Relaxed point defects in Ge3SiO8 (P3221)

Each is one defect in a periodic cell, named by the atoms that it adds and removes. Nearby atoms may have rearranged, and its site needn't be the most stable one. Unless it was free, the lattice is the bulk crystal's, which may come from another functional.

One interstitial H atom (Ge18HO48Si6, atomic moments summing to 0.7 μB), loosely relaxed in r2SCAN:
73
Lattice="9.9436 0 0 4.9718 8.6114 0 0 0 11.2007" pbc="T T T"
Si 1.142 1.887 0.009
Ge 3.621 6.246 0.035
Ge 8.566 6.263 0.085
O 4.448 1.642 0.374
O 9.554 1.637 0.487
O 11.924 5.957 0.604
O 6.896 6.122 0.604
O 1.946 2.504 1.291
O 6.939 2.542 1.337
O 4.544 6.92 1.378
O 9.421 6.949 1.474
Ge 3.628 2.342 1.774
Ge 8.607 2.272 1.818
Si 6.081 6.748 1.866
Ge 11.082 6.672 1.98
O 4.285 3.903 2.27
O 9.195 3.856 2.331
O 6.673 8.177 2.357
O 11.801 8.191 2.474
O 8.716 1.213 3.223
O 3.81 1.305 3.189
O 6.201 5.757 3.158
O 11.191 5.599 3.396
Ge 2.732 0.015 3.717
Si 7.761 0.003 3.738
Ge 10.169 4.22 3.745
Ge 5.244 4.38 3.672
O 6.512 3.284 4.333
O 8.753 7.331 4.302
O 13.65 7.396 4.28
O 11.153 2.927 4.38
H 7.909 4.12 4.738
O 6.811 0.472 4.973
O 8.801 4.589 4.996
O 4.184 4.71 5.043
O 1.714 0.471 5.088
Si 1.114 1.874 5.625
Ge 6.182 1.994 5.554
Ge 13.536 6.264 5.627
Ge 8.513 6.32 5.731
O 4.49 1.748 5.953
O 9.524 1.678 6.12
O 11.879 5.986 6.161
O 6.834 6.124 6.214
O 1.939 2.47 6.891
O 6.994 2.584 6.999
O 4.494 6.912 7
O 9.41 6.897 7.142
Ge 3.619 2.348 7.374
Ge 8.649 2.298 7.523
Si 6.024 6.721 7.504
Ge 11.101 6.66 7.597
O 4.173 3.934 7.893
O 9.272 3.876 7.995
O 6.644 8.138 7.992
O 11.816 8.192 8.073
O 3.819 1.25 8.738
O 6.159 5.702 8.764
O 8.745 1.181 8.873
O 11.294 5.583 8.986
Ge 5.201 4.326 9.276
Ge 7.708 8.603 9.322
Ge 10.205 4.28 9.442
Si 12.745 8.583 9.354
O 6.304 3.037 9.75
O 8.759 7.309 9.881
O 13.663 7.351 9.868
O 11.179 2.915 9.954
O 6.83 0.397 10.609
O 1.753 0.477 10.698
O 4.213 4.68 10.693
O 9.124 4.668 10.786
Ge 6.118 1.919 11.102

One interstitial Cu atom (CuGe18O48Si6, charge +1), relaxed in r2SCAN:
73
Lattice="9.9436 0 0 4.9718 8.6114 0 0 0 11.2007" pbc="T T T"
Si 11.033 1.929 0.008
Ge 13.555 6.296 0.023
Ge 8.47 6.156 0.18
O 4.534 1.66 0.414
O 9.509 1.744 0.524
O 11.872 6.107 0.513
O 6.812 6.028 0.668
O 1.956 2.489 1.261
O 6.993 2.663 1.369
O 4.497 6.92 1.403
O 9.4 6.935 1.467
Ge 3.615 2.322 1.787
Ge 8.638 2.356 1.923
Si 6.014 6.702 1.931
Ge 11.075 6.675 1.987
O 4.212 3.903 2.26
O 6.659 8.118 2.375
O 9.207 3.925 2.461
O 11.75 8.213 2.481
O 8.701 1.2 3.239
O 3.776 1.261 3.177
O 6.12 5.712 3.211
O 11.291 5.57 3.335
Ge 5.192 4.301 3.674
Ge 7.676 8.595 3.733
Si 12.713 8.603 3.742
Ge 10.206 4.291 3.87
O 6.295 3.023 4.156
O 13.633 7.357 4.226
O 11.183 2.921 4.347
O 8.736 7.3 4.275
O 6.832 0.408 5.024
O 1.694 0.464 5.09
O 4.165 4.652 5.062
O 9.184 4.704 5.245
Ge 6.139 1.932 5.534
Si 1.117 1.889 5.602
Ge 13.538 6.232 5.572
Ge 8.573 6.288 5.707
O 4.48 1.628 6.028
O 9.522 1.716 6.086
O 11.895 5.956 6.146
O 6.907 6.103 6.209
O 1.93 2.456 6.894
O 6.955 2.61 6.943
O 4.506 6.869 6.936
O 9.44 7.005 7.078
Ge 3.598 2.297 7.395
Ge 8.624 2.384 7.437
Si 6.032 6.694 7.44
Ge 11.107 6.679 7.533
O 4.151 3.883 7.906
O 6.581 8.138 7.946
O 9.201 3.944 8.002
O 11.868 8.188 8.051
O 6.14 5.718 8.737
O 3.746 1.203 8.788
O 8.762 1.272 8.807
O 11.187 5.67 8.99
Si 7.859 0.033 9.282
Ge 5.171 4.361 9.256
Ge 7.547 8.61 9.315
Ge 10.169 4.297 9.426
O 6.317 3.119 9.755
O 11.16 2.95 9.944
O 13.713 7.439 9.885
O 8.583 7.279 9.962
Cu 10.271 8.056 10.276
O 6.843 0.509 10.528
O 1.621 0.482 10.693
O 4.166 4.729 10.657
O 9.104 4.637 10.804
Ge 6.181 2.072 11.149

One interstitial Cu atom (CuGe18O48Si6, charge +3), loosely relaxed in r2SCAN:
73
Lattice="9.9436 0 0 4.9718 8.6114 0 0 0 11.2007" pbc="T T T"
Ge 8.407 6.185 0.02
Cu 10.494 8.139 0.144
O 4.682 1.366 0.527
O 9.532 1.677 0.506
O 11.739 6.589 0.511
O 6.787 6.063 0.591
O 2.023 2.385 1.203
O 7.039 2.756 1.302
O 9.462 7.075 1.31
O 4.446 6.931 1.377
Ge 3.618 2.134 1.839
Ge 8.657 2.336 1.878
Si 5.976 6.692 1.883
O 4.295 3.718 2.163
Ge 11.029 6.653 2.218
O 9.287 3.882 2.425
O 6.656 8.079 2.361
O 11.583 8.235 2.668
O 6.091 5.655 3.114
O 3.783 1.104 3.231
O 8.651 1.192 3.202
O 11.359 5.389 3.329
Ge 5.195 4.238 3.61
Si 7.727 0.021 3.829
Ge 7.646 8.455 3.774
Ge 10.227 4.119 3.893
O 6.3 2.975 4.111
O 8.718 7.112 4.204
O 13.6 7.342 4.197
O 11.217 2.755 4.333
O 4.141 4.639 4.964
O 1.687 0.319 5.143
O 6.903 0.447 5.153
O 9.213 4.564 5.252
Si 1.129 1.766 5.631
Ge 6.141 1.972 5.558
Ge 3.637 6.221 5.557
Ge 8.594 6.155 5.701
O 4.479 1.675 6.031
O 9.518 1.655 6.107
O 11.949 5.945 6.16
O 6.935 5.994 6.228
O 1.916 2.384 6.91
O 6.958 2.747 6.915
O 4.582 6.922 6.867
O 9.452 6.937 7.028
Ge 3.599 2.356 7.39
Ge 8.621 2.466 7.384
Si 6.092 6.711 7.416
Ge 11.115 6.663 7.523
O 4.061 4.001 7.828
O 6.768 8.114 7.886
O 9.259 3.995 7.959
O 11.756 8.226 8.025
O 3.795 1.348 8.839
O 8.626 1.39 8.804
O 6.064 5.812 8.781
O 11.229 5.692 9.01
Si 7.758 0.108 9.198
Ge 5.001 4.498 9.219
Ge 2.706 0.043 9.272
Ge 10.212 4.305 9.398
O 6.131 3.242 9.744
O 13.648 7.561 9.833
O 11.158 2.947 9.948
O 8.802 7.448 10.021
O 6.751 0.605 10.479
O 1.642 0.439 10.607
O 3.953 4.839 10.611
O 9.117 4.671 10.769
Ge 6.161 2.219 11.118
Si 1.104 1.866 11.158
Ge 13.486 6.447 11.165

One interstitial Cu atom (CuGe18O48Si6, charge -1), loosely relaxed in r2SCAN:
73
Lattice="9.9436 0 0 4.9718 8.6114 0 0 0 11.2007" pbc="T T T"
Ge 3.664 6.341 0.043
Ge 8.857 6.21 0.293
O 4.466 1.823 0.362
O 9.58 1.563 0.535
O 7.089 6.128 0.681
O 11.98 6.112 0.679
Cu 10.516 4.615 0.791
O 1.921 2.708 1.089
O 7.006 2.591 1.323
O 4.671 6.968 1.328
O 9.327 7.635 1.61
Ge 3.576 2.491 1.718
Ge 8.643 2.247 1.861
Si 6.187 6.747 1.855
Ge 10.886 6.871 1.964
O 4.135 4.073 2.253
O 9.361 3.793 2.362
O 6.646 8.211 2.391
O 11.901 8.243 2.451
O 3.687 1.51 3.174
O 6.211 5.753 3.164
O 8.738 1.241 3.294
O 11.121 5.756 3.395
Ge 2.794 0.066 3.649
Ge 5.185 4.419 3.639
Si 7.779 0.011 3.761
Ge 10.156 4.364 3.86
O 6.208 3.051 4.077
O 8.808 7.436 4.332
O 13.663 7.407 4.315
O 11.158 3.045 4.427
O 6.789 0.437 4.982
O 1.758 0.531 5.011
O 4.219 4.741 5.078
O 8.927 4.72 5.071
Ge 6.057 1.957 5.451
Si 1.118 1.894 5.58
Ge 8.503 6.327 5.668
Ge 13.535 6.28 5.656
O 9.525 1.587 6.021
O 4.419 1.652 5.992
O 11.889 5.966 6.19
O 6.833 6.214 6.177
O 6.92 2.607 6.839
O 1.905 2.425 6.902
O 4.495 6.937 7.018
O 9.383 6.898 7.085
Ge 8.573 2.273 7.331
Ge 3.568 2.271 7.419
Si 6.037 6.742 7.496
Ge 11.032 6.585 7.611
O 9.272 3.827 7.723
O 4.12 3.874 7.899
O 6.654 8.123 8.072
O 11.729 8.115 8.105
O 8.622 1.208 8.733
O 6.15 5.661 8.697
O 3.813 1.189 8.781
O 11.168 5.45 8.943
Ge 10.006 4.145 9.297
Ge 5.165 4.332 9.251
Si 12.694 8.604 9.318
Ge 7.779 8.479 9.403
O 6.257 3.031 9.691
O 11.045 2.777 9.79
O 13.674 7.429 9.849
O 8.821 7.197 9.939
O 8.784 4.378 10.509
O 6.82 0.451 10.592
O 4.193 4.756 10.658
O 1.826 0.453 10.758
Si 1.115 1.847 11.118
Ge 6.154 1.987 11.101

One interstitial Cu atom (CuGe18O48Si6, charge +2, atomic moments summing to 1 μB), relaxed in r2SCAN:
73
Lattice="9.9436 0 0 4.9718 8.6114 0 0 0 11.2007" pbc="T T T"
Si 1.08 1.838 0.015
Ge 6.261 2.191 0.014
Ge 3.711 6.204 0.034
Ge 8.547 6.153 0.106
O 4.624 1.642 0.413
O 9.494 1.727 0.539
O 12.012 5.935 0.593
O 6.951 6.013 0.727
O 9.697 7.171 1.043
O 1.987 2.399 1.233
O 7.043 2.816 1.422
O 4.604 6.928 1.353
Ge 3.645 2.304 1.772
Ge 8.689 2.428 1.941
Si 6.094 6.708 1.945
Ge 11.202 6.714 1.949
O 4.2 3.908 2.223
O 9.332 3.992 2.407
O 6.739 8.125 2.37
O 11.867 8.263 2.41
O 3.836 1.264 3.172
O 6.121 5.715 3.222
O 8.716 1.306 3.282
O 11.211 5.727 3.394
Si 7.776 0.058 3.73
Ge 5.128 4.344 3.67
Ge 2.731 0.023 3.754
Ge 10.222 4.352 3.888
O 6.215 3.063 4.174
O 13.668 7.429 4.229
O 8.73 7.306 4.277
O 11.211 3.001 4.389
O 6.805 0.426 4.979
O 4.044 4.71 5.013
O 1.695 0.516 5.074
O 9.137 4.695 5.233
Ge 6.066 1.924 5.5
Si 1.115 1.931 5.611
Ge 13.49 6.302 5.563
Ge 8.503 6.271 5.685
O 4.429 1.562 6.035
O 9.515 1.715 6.065
O 6.817 6.114 6.14
O 11.832 6.16 6.151
O 1.916 2.465 6.931
O 6.886 2.543 6.936
O 4.439 6.869 6.97
O 9.318 6.916 7.128
Ge 3.587 2.27 7.409
Ge 8.556 2.306 7.4
Si 5.986 6.696 7.403
Ge 10.979 6.618 7.598
O 4.211 3.841 7.881
O 6.544 8.15 7.883
O 9.118 3.842 8.032
O 11.416 8.109 8.535
O 8.657 1.105 8.703
O 6.162 5.734 8.709
O 3.716 1.182 8.824
O 11.203 5.497 8.94
Ge 5.249 4.329 9.205
Ge 7.476 8.592 9.271
Ge 10.157 4.164 9.403
Si 12.755 8.589 9.403
O 6.403 3.091 9.725
O 11.139 2.817 9.919
O 8.626 7.321 9.9
O 13.653 7.361 9.894
Cu 10.213 8.254 10.354
O 1.576 0.374 10.697
O 6.883 0.544 10.714
O 4.301 4.661 10.654
O 9.13 4.604 10.787

One interstitial F atom (FGe18O48Si6, charge -1), relaxed in r2SCAN:
73
Lattice="9.9436 0 0 4.9718 8.6114 0 0 0 11.2007" pbc="T T T"
Si 11.029 1.926 0.005
F 5.996 4.1 0.024
Ge 8.609 6.382 0.103
O 4.459 1.707 0.375
O 9.512 1.694 0.518
O 11.843 6.06 0.53
O 6.939 6.398 0.57
O 1.906 2.509 1.281
O 4.49 6.776 1.318
O 6.928 2.326 1.454
O 9.437 7.014 1.53
Ge 3.584 2.312 1.76
Si 6.019 6.726 1.849
Ge 8.597 2.247 1.915
Ge 11.104 6.691 1.988
O 4.081 3.904 2.316
O 9.14 3.845 2.441
O 6.463 8.154 2.491
O 11.859 8.153 2.56
O 6.195 5.63 3.044
O 3.726 1.218 3.141
O 8.79 1.162 3.295
O 11.232 5.554 3.332
Ge 5.199 4.306 3.609
Ge 10.152 4.257 3.817
Ge 7.61 8.594 3.75
Si 12.797 8.577 3.811
O 6.273 2.999 4.08
O 11.141 2.906 4.328
O 8.64 7.267 4.276
O 13.724 7.356 4.334
O 6.883 0.421 5.057
O 4.256 4.683 5.053
O 1.733 0.5 5.164
O 9.162 4.682 5.218
Ge 6.157 1.957 5.499
Si 1.138 1.933 5.633
Ge 3.672 6.216 5.676
Ge 8.554 6.255 5.716
O 4.511 1.643 6.015
O 9.572 1.721 6.174
O 11.947 6.002 6.189
O 6.917 6.047 6.298
O 1.991 2.588 6.842
O 7.032 2.74 6.799
O 4.568 6.845 7.044
O 9.462 7.002 7.03
Ge 3.661 2.412 7.371
Ge 8.604 2.394 7.481
Si 6.085 6.624 7.581
Ge 11.112 6.718 7.569
O 4.286 3.974 7.811
O 9.17 3.963 8.045
O 6.651 8.073 8.037
O 11.794 8.243 8.083
O 3.699 1.332 8.753
O 8.67 1.285 8.838
O 6.195 5.632 8.858
O 11.218 5.647 8.961
Ge 2.708 0.031 9.34
Si 7.72 0.078 9.38
O 6.065 2.664 9.369
Ge 5.218 4.239 9.36
Ge 10.155 4.343 9.456
O 11.093 2.954 9.949
O 8.813 7.408 9.888
O 13.663 7.489 9.877
O 3.791 4.719 10.328
O 6.817 0.494 10.647
O 1.7 0.52 10.695
O 9.124 4.766 10.828
Ge 6.126 2.099 11.075
Ge 13.486 6.253 11.118

One interstitial F atom (FGe18O48Si6, charge +1), loosely relaxed in r2SCAN:
73
Lattice="9.9436 0 0 4.9718 8.6114 0 0 0 11.2007" pbc="T T T"
Ge 3.608 6.225 0.129
Ge 8.562 6.207 0.072
O 9.48 1.653 0.516
O 6.905 6.077 0.618
O 11.97 5.739 0.656
F 4.579 1.236 0.766
O 1.909 2.48 1.244
O 6.87 2.656 1.271
O 4.582 6.86 1.412
O 9.462 6.88 1.428
Ge 8.518 2.32 1.835
Ge 3.536 2.467 1.833
Si 6.13 6.684 1.908
Ge 11.082 6.542 1.991
O 9.13 3.868 2.398
O 4.11 4.018 2.394
O 6.697 8.124 2.378
O 11.825 8.07 2.402
O 8.592 1.208 3.192
O 3.701 1.398 3.222
O 6.227 5.675 3.178
O 11.19 5.508 3.4
Ge 2.708 0.036 3.742
Ge 5.215 4.362 3.743
Si 12.679 8.561 3.7
Ge 10.076 4.219 3.845
O 6.241 2.999 4.148
O 13.638 7.372 4.247
O 8.771 7.372 4.275
O 11.059 2.87 4.359
O 6.729 0.353 4.938
O 1.677 0.45 5.104
O 4.256 4.74 5.161
O 9.027 4.674 5.184
Ge 6.077 1.875 5.498
Si 10.997 1.854 5.627
Ge 13.524 6.296 5.634
Ge 8.534 6.295 5.652
O 4.418 1.6 6.018
O 9.477 1.61 6.133
O 6.851 6.2 6.144
O 11.888 5.968 6.175
O 1.891 2.466 6.889
O 6.901 2.519 6.922
O 4.494 6.978 6.98
O 9.376 6.905 7.077
Ge 3.551 2.27 7.393
Si 6.042 6.81 7.407
Ge 8.546 2.224 7.491
Ge 11.032 6.605 7.575
O 4.128 3.879 7.887
O 9.111 3.804 8.014
O 6.642 8.2 7.976
O 11.717 8.118 8.122
O 6.17 5.77 8.679
O 8.661 1.099 8.845
O 3.764 1.276 8.841
O 11.191 5.501 8.942
Ge 5.393 4.266 9.008
Ge 10.114 4.192 9.402
Ge 7.666 8.579 9.354
Si 12.625 8.561 9.389
O 6.491 3.042 9.588
O 11.104 2.841 9.916
O 8.717 7.273 9.876
O 13.523 7.301 9.957
O 6.682 0.495 10.587
O 4.502 4.647 10.649
O 1.704 0.433 10.733
O 9.098 4.61 10.784
Ge 6.052 2.087 11.028
O 4.331 3.232 11.124
Si 11.004 1.848 11.197

One interstitial F atom (FGe18O48Si6, charge +3, atomic moments summing to 1.7 μB), loosely relaxed in r2SCAN:
73
Lattice="9.9436 0 0 4.9718 8.6114 0 0 0 11.2007" pbc="T T T"
Ge 8.518 6.192 0.147
Ge 13.402 6.718 0.207
F 4.581 1.669 0.506
O 9.505 1.601 0.577
O 6.827 6.099 0.607
O 11.865 6.086 0.65
O 1.971 2.491 1.169
O 6.964 2.491 1.412
O 9.345 6.934 1.527
O 4.538 7.009 1.495
Si 6.099 6.722 1.912
Ge 3.486 2.34 1.961
Ge 8.645 2.273 1.962
Ge 10.974 6.677 2.103
O 4.26 3.869 2.222
O 6.717 8.13 2.412
O 9.176 3.859 2.462
O 11.741 8.184 2.571
O 3.811 1.222 3.231
O 6.173 5.683 3.154
O 8.721 1.147 3.298
O 11.248 5.516 3.386
Ge 5.206 4.335 3.673
Ge 7.71 8.523 3.802
Si 12.724 8.573 3.824
Ge 10.161 4.224 3.878
O 6.271 3.036 4.221
O 11.164 2.845 4.306
O 8.855 7.294 4.303
O 13.612 7.317 4.313
O 4.143 4.619 5.038
O 1.709 0.419 5.131
O 6.883 0.436 5.13
O 9.128 4.606 5.255
Ge 6.027 1.888 5.517
Si 1.083 1.841 5.577
Ge 13.483 6.169 5.633
Ge 8.58 6.224 5.684
O 6.855 6.188 6.007
O 4.426 1.462 6.054
O 9.462 1.69 6.054
O 11.843 5.868 6.181
O 1.854 2.437 6.89
O 6.867 2.669 7.047
O 4.492 6.741 7
O 9.361 6.852 7.134
Ge 3.493 2.143 7.4
Si 6.063 6.624 7.359
Ge 8.666 2.326 7.457
Ge 11.032 6.552 7.584
O 4.29 3.664 7.843
O 6.555 8 8.047
O 11.759 8.094 8.026
O 9.052 3.899 8.098
Ge 5.964 3.746 8.32
O 6.374 5.422 8.446
O 3.679 1.165 8.842
O 8.604 1.215 8.802
O 11.225 5.503 8.996
Si 12.683 8.562 9.245
Ge 7.617 8.449 9.369
Ge 10.112 4.238 9.491
O 11.029 2.797 9.9
O 6.341 3.122 9.899
O 8.72 7.204 9.921
O 13.687 7.413 9.851
O 3.513 3.923 10.545
O 6.784 0.321 10.568
O 4.222 4.932 10.6
O 1.673 0.374 10.738
O 9.131 4.603 10.907
Ge 6.334 1.901 11.12
Si 1.06 1.796 11.182

One interstitial F atom (FGe18O48Si6, atomic moments summing to 0.9 μB), loosely relaxed in r2SCAN:
73
Lattice="9.9436 0 0 4.9718 8.6114 0 0 0 11.2007" pbc="T T T"
Si 1.094 1.851 0
Ge 8.533 6.21 0.053
O 11.946 6.808 0.27
O 4.478 1.601 0.401
O 9.504 1.669 0.493
O 6.856 6.082 0.557
F 11.457 4.923 1
O 1.929 2.334 1.306
O 6.953 2.612 1.303
O 4.555 6.924 1.37
O 9.4 6.815 1.458
Ge 3.602 2.255 1.792
Ge 8.589 2.286 1.866
Ge 11.067 6.512 1.936
Si 6.089 6.674 1.863
O 4.166 3.859 2.248
O 6.722 8.071 2.374
O 9.174 3.831 2.456
O 11.678 8.071 2.531
O 6.164 5.64 3.111
O 8.646 1.11 3.167
O 3.806 1.227 3.205
O 11.208 5.604 3.461
Ge 5.198 4.272 3.618
Ge 7.72 8.541 3.744
Si 12.672 8.525 3.725
Ge 10.191 4.226 3.839
O 6.279 2.968 4.079
O 13.636 7.317 4.227
O 11.197 2.867 4.302
O 8.771 7.255 4.304
O 6.845 0.389 5.03
O 4.236 4.651 5.044
O 1.708 0.416 5.078
O 9.154 4.61 5.221
Ge 6.144 1.923 5.494
Si 1.132 1.849 5.566
Ge 3.636 6.213 5.59
Ge 8.625 6.213 5.715
O 4.494 1.634 6.022
O 9.531 1.689 6.037
O 11.968 5.911 6.217
O 6.955 6.059 6.219
O 1.937 2.439 6.849
O 6.976 2.683 6.852
O 4.584 6.894 6.906
O 9.494 6.933 7.074
Ge 3.599 2.314 7.379
Ge 8.639 2.432 7.356
Si 6.097 6.692 7.444
Ge 11.148 6.641 7.592
O 4.117 3.923 7.87
O 9.304 3.953 7.926
O 6.698 8.112 7.941
O 11.868 8.176 8.044
O 8.701 1.359 8.744
O 6.148 5.695 8.732
O 3.766 1.278 8.794
O 11.278 5.587 9.006
Ge 5.134 4.363 9.238
Si 7.838 0.1 9.252
Ge 7.68 8.587 9.321
Ge 10.193 4.258 9.422
O 6.202 3.072 9.745
O 13.88 7.584 9.744
O 8.741 7.309 9.89
O 11.162 2.904 9.963
O 6.905 0.492 10.53
O 4.098 4.832 10.601
O 1.655 0.431 10.653
O 9.026 4.621 10.692
Ge 6.125 1.954 11.102
Ge 3.75 6.476 11.085

One interstitial F atom (FGe18O48Si6, charge +2, atomic moments summing to 0.8 μB), loosely relaxed in r2SCAN:
73
Lattice="9.9436 0 0 4.9718 8.6114 0 0 0 11.2007" pbc="T T T"
Ge 13.57 6.357 0.087
Ge 8.566 6.196 0.158
F 4.568 1.617 0.538
O 9.462 1.614 0.548
O 11.94 6.023 0.612
O 6.887 6.089 0.639
O 1.88 2.434 1.238
O 6.936 2.494 1.421
O 4.559 6.961 1.434
O 9.432 6.949 1.5
Ge 8.626 2.284 1.948
Ge 3.46 2.395 1.908
Si 6.094 6.714 1.909
Ge 11.084 6.673 2.023
O 4.251 3.907 2.21
O 9.157 3.874 2.447
O 6.701 8.127 2.419
O 11.738 8.203 2.581
O 3.758 1.304 3.22
O 6.181 5.681 3.166
O 8.714 1.181 3.304
O 11.27 5.526 3.347
Ge 5.194 4.343 3.672
Ge 10.153 4.269 3.848
Ge 7.685 8.59 3.79
Si 12.716 8.601 3.823
O 6.255 3.051 4.244
O 11.121 2.886 4.333
O 8.843 7.379 4.31
O 13.617 7.352 4.314
O 4.112 4.638 5.02
O 1.672 0.463 5.126
O 6.883 0.466 5.137
O 9.118 4.672 5.215
Ge 6.02 1.912 5.552
Si 10.985 1.877 5.596
Ge 13.473 6.192 5.622
Ge 8.572 6.282 5.664
O 6.85 6.223 5.998
O 4.406 1.479 6.05
O 9.429 1.717 6.09
O 11.827 5.91 6.16
O 1.837 2.454 6.904
O 4.489 6.744 6.99
O 6.829 2.677 7.089
O 9.357 6.875 7.129
Ge 3.476 2.148 7.409
Si 6.057 6.633 7.356
Ge 8.616 2.305 7.513
Ge 11.027 6.567 7.585
O 4.261 3.679 7.83
O 6.548 8.008 8.047
O 9.059 3.881 8.111
O 11.759 8.091 8.057
Ge 5.897 3.779 8.401
O 6.384 5.434 8.433
O 3.684 1.141 8.824
O 8.605 1.17 8.833
O 11.234 5.483 8.964
Si 12.68 8.517 9.311
Ge 7.61 8.443 9.375
Ge 10.137 4.222 9.489
O 11.027 2.765 9.891
O 6.477 3.076 9.874
O 8.714 7.197 9.915
O 13.676 7.383 9.875
O 4.386 4.838 10.55
O 6.723 0.31 10.575
O 1.672 0.369 10.747
O 3.573 3.782 10.664
O 9.17 4.607 10.907
Ge 6.309 1.891 11.127
Si 1.033 1.786 11.185

One interstitial Ag atom (AgGe18O48Si6, charge +1), relaxed in r2SCAN:
73
Lattice="9.9436 0 0 4.9718 8.6114 0 0 0 11.2007" pbc="T T T"
Ge 3.751 6.409 0.04
Si 10.867 1.768 0.078
Ge 8.573 6.349 0.102
O 4.398 1.749 0.386
O 12.067 5.953 0.545
O 9.378 1.537 0.627
O 6.919 6.212 0.633
O 1.851 2.415 1.269
O 6.878 2.609 1.366
O 9.529 6.943 1.449
O 4.592 7.022 1.441
Ge 3.528 2.316 1.836
Ge 11.183 6.613 1.937
Si 6.113 6.743 1.938
Ge 8.506 2.303 1.959
O 4.086 3.926 2.277
O 9.181 3.865 2.39
O 6.725 8.135 2.483
O 11.858 8.135 2.472
O 6.174 5.646 3.132
O 3.796 1.293 3.227
O 8.633 1.233 3.342
O 11.301 5.503 3.299
Ge 5.169 4.303 3.631
Ge 10.187 4.236 3.789
Ge 7.744 8.605 3.833
Si 12.721 8.559 3.786
O 6.225 2.968 4.082
O 11.141 2.859 4.299
O 8.87 7.35 4.319
O 13.683 7.362 4.302
O 6.769 0.342 5.026
O 4.231 4.663 5.08
O 1.762 0.487 5.181
O 9.166 4.653 5.166
Ge 6.094 1.892 5.471
Si 1.125 1.913 5.62
Ge 3.653 6.227 5.642
Ge 8.636 6.247 5.673
O 4.453 1.596 6.041
O 9.553 1.669 6.143
O 6.932 6.205 6.08
O 11.955 5.936 6.199
O 1.952 2.61 6.849
O 6.915 2.606 6.856
O 4.585 6.859 6.996
O 9.441 6.841 7.126
Ge 8.549 2.316 7.425
Ge 3.614 2.394 7.355
Si 6.151 6.753 7.389
Ge 11.112 6.581 7.599
O 4.262 3.958 7.905
O 6.684 8.183 7.937
O 9.073 3.907 7.963
O 11.764 8.119 8.111
O 6.416 5.712 8.627
O 8.598 1.256 8.823
O 3.632 1.429 8.849
O 11.224 5.439 8.961
Ge 5.437 4.394 9.175
Ge 2.666 0.025 9.335
Si 7.705 0.016 9.351
Ge 9.98 4.269 9.408
O 6.341 3.008 9.738
O 8.765 7.422 9.914
O 13.7 7.476 9.861
O 10.826 2.82 10.004
Ag 2.98 3.454 10.233
O 6.751 0.407 10.616
O 4.549 4.933 10.637
O 1.596 0.424 10.684
O 9.009 4.727 10.785
Ge 6.103 1.944 11.14

One interstitial Ag atom (AgGe18O48Si6, charge +3), loosely relaxed in r2SCAN:
73
Lattice="9.9436 0 0 4.9718 8.6114 0 0 0 11.2007" pbc="T T T"
Si 1.057 1.78 0.002
Ge 8.511 6.314 0.063
O 4.505 1.495 0.396
O 9.501 1.648 0.524
O 6.854 6.135 0.574
O 11.969 6.215 0.572
Ag 11.98 4.256 0.993
O 2.015 2.264 1.334
O 6.924 2.609 1.29
O 4.549 7.09 1.327
O 9.361 7.03 1.459
Ge 3.788 2.033 1.886
Ge 8.548 2.305 1.872
Si 6.055 6.744 1.857
Ge 10.985 6.834 2.02
O 4.083 3.742 2.267
O 9.268 3.836 2.363
O 6.722 8.12 2.395
O 11.692 8.292 2.584
O 11.335 5.357 2.998
O 6.049 5.674 3.071
O 8.699 1.215 3.231
O 3.906 1.064 3.302
Ge 5.136 4.301 3.633
Si 7.766 0.03 3.815
Ge 10.197 4.177 3.824
Ge 7.7 8.46 3.821
O 6.232 3 4.06
O 13.62 7.348 4.206
O 11.238 2.855 4.292
O 8.739 7.127 4.292
O 4.126 4.666 5.014
O 1.725 0.409 5.134
O 6.882 0.467 5.097
O 9.243 4.604 5.224
Ge 6.15 2.002 5.525
Si 1.143 1.855 5.589
Ge 3.613 6.25 5.586
Ge 8.59 6.157 5.762
O 4.501 1.691 6.031
O 9.537 1.707 6.044
O 11.89 6.024 6.103
O 6.917 5.976 6.242
O 1.925 2.471 6.874
O 7.01 2.78 6.854
O 4.558 6.898 6.91
O 9.43 6.901 7.116
Ge 3.599 2.376 7.375
Ge 8.643 2.405 7.382
Si 6.068 6.669 7.451
Ge 11.126 6.703 7.539
O 4.082 3.984 7.901
O 6.699 8.101 7.89
O 9.326 3.918 7.992
O 11.793 8.257 7.999
O 3.752 1.345 8.802
O 8.691 1.343 8.783
O 6.11 5.73 8.787
O 11.325 5.644 8.962
Si 7.77 0.094 9.231
Ge 7.714 8.594 9.224
Ge 5.117 4.371 9.265
Ge 10.199 4.384 9.419
O 6.183 3.063 9.737
O 13.734 7.496 9.696
O 8.758 7.345 9.871
O 11.261 3.163 10.299
O 1.627 0.463 10.534
O 6.894 0.428 10.565
O 4.114 4.831 10.687
O 9.215 4.756 10.837
Ge 6.142 1.923 11.064
Ge 13.682 6.506 11.106
